Relaxed crystal structures

SrSnO3 (R-3), relaxed in HSE06:
{"group": "R-3", "cell": {"a": 5.598, "c": 16.202}, "sites": [["Sr", "6c", 0, 0, 0.3663], ["Sn", "6c", 0, 0, 0.158], ["O", "18f", 0.3192, 0.0531, 0.2389]]}

SrZnSn2O6 (P-31m), relaxed in HSE06:
{"group": "P-31m", "cell": {"a": 5.363, "c": 5.913}, "sites": [["Sr", "1a", 0, 0, 0], ["Zn", "1b", 0, 0, 0.5], ["Sn", "2d", "1/3", "2/3", 0.5], ["O", "6k", 0.3383, 0, 0.3169]]}

Sr2AlSbO6 (R3), relaxed in HSE06:
{"group": "R3", "cell": {"a": 5.353, "c": 16.168}, "sites": [["Sr", "3a", 0, 0, 0.362], ["Sr", "3a", 0, 0, 0.6256], ["Al", "3a", 0, 0, 0.1548], ["Sb", "3a", 0, 0, 0.8331], ["O", "9b", 0.3192, 0.0618, 0.2303], ["O", "9b", 0.6701, 0.9314, 0.7588]]}

Sr2AlSbO6 (P4/mmm), relaxed in HSE06:
{"group": "P4/mmm", "cell": {"a": 3.892, "c": 7.84}, "sites": [["Sr", "2g", 0, 0, 0.2174], ["Al", "1c", 0.5, 0.5, 0], ["Sb", "1d", 0.5, 0.5, 0.5], ["O", "2e", 0, 0.5, 0.5], ["O", "2f", 0, 0.5, 0], ["O", "2h", 0.5, 0.5, 0.2533]]}
